Relaxed crystal structures

Li2CrF4 (C2/m), relaxed in r2SCAN+U:
{"group": "C2/m", "cell": {"a": 5.986, "b": 8.119, "c": 3.235, "beta": 96.63}, "sites": [["Cr", "2a", 0, 0, 0], ["Li", "4f", 0.25, 0.25, 0.5], ["F", "4i", 0.2371, 0, 0.4725], ["F", "4g", 0, 0.2421, 0]]}

Li2MgF4 (Cmmm), relaxed in r2SCAN+U:
{"group": "Cmmm", "cell": {"a": 5.7, "b": 8.387, "c": 2.955}, "sites": [["Li", "4e", 0.25, 0.25, 0], ["Mg", "2c", 0.5, 0, 0.5], ["F", "4g", 0.2744, 0, 0], ["F", "4j", 0, 0.2678, 0.5]]}

Li2CrF5 (C2/m), relaxed in r2SCAN+U:
{"group": "I2/m", "cell": {"a": 7.606, "b": 3.824, "c": 6.165, "beta": 88.09}, "sites": [["Cr", "2a", 0, 0, 0], ["F", "2b", 0, 0.5, 0], ["F", "4i", 0.2388, 0, 0.0883], ["F", "4i", 0.941, 0, 0.3001], ["Li", "4i", 0.1709, 0, 0.4258]]}

Li3CrF4 (P4/mmm), relaxed in r2SCAN+U:
{"group": "P4/mmm", "cell": {"a": 3.913, "c": 24.294}, "sites": [["Li", "2e", 0, 0.5, 0.5], ["Li", "2f", 0, 0.5, 0], ["Li", "2g", 0, 0, 0.1655], ["Li", "2g", 0, 0, 0.3255], ["Li", "4i", 0, 0.5, 0.2414], ["Cr", "2h", 0.5, 0.5, 0.111], ["Cr", "2h", 0.5, 0.5, 0.3713], ["F", "1a", 0, 0, 0], ["F", "1b", 0, 0, 0.5], ["F", "1c", 0.5, 0.5, 0], ["F", "1d", 0.5, 0.5, 0.5], ["F", "2g", 0, 0, 0.2493], ["F", "2h", 0.5, 0.5, 0.2562], ["F", "4i", 0, 0.5, 0.1625], ["F", "4i", 0, 0.5, 0.3447]]}

LiCrF4 (Cmmm), relaxed in r2SCAN+U:
{"group": "Cmmm", "cell": {"a": 6.35, "b": 6.687, "c": 2.988}, "sites": [["Li", "2a", 0, 0, 0], ["Cr", "2c", 0.5, 0, 0.5], ["F", "4h", 0.2047, 0, 0.5], ["F", "4i", 0, 0.3139, 0]]}

Li2CrF5 (C2/m), relaxed in r2SCAN+U:
{"group": "C2/m", "cell": {"a": 10.031, "b": 2.906, "c": 7.597, "beta": 126.97}, "sites": [["Cr", "2c", 0, 0, 0.5], ["Li", "4i", 0.6027, 0, 0.9572], ["F", "2a", 0, 0, 0], ["F", "4i", 0.1593, 0, 0.8102], ["F", "4i", 0.3905, 0, 0.532]]}

CuCrF4 (Cmmm), relaxed in r2SCAN+U:
{"group": "Cmmm", "cell": {"a": 6.745, "b": 6.997, "c": 3.057}, "sites": [["Cu", "2a", 0, 0, 0], ["Cr", "2c", 0.5, 0, 0.5], ["F", "4h", 0.2164, 0, 0.5], ["F", "4i", 0, 0.321, 0]]}

LiCrF4 (Cmmm), relaxed in HSE06:
{"group": "Cmmm", "cell": {"a": 6.357, "b": 6.921, "c": 2.982}, "sites": [["Li", "2a", 0, 0, 0], ["Cr", "2c", 0.5, 0, 0.5], ["F", "4h", 0.2056, 0, 0.5], ["F", "4i", 0, 0.3209, 0]]}
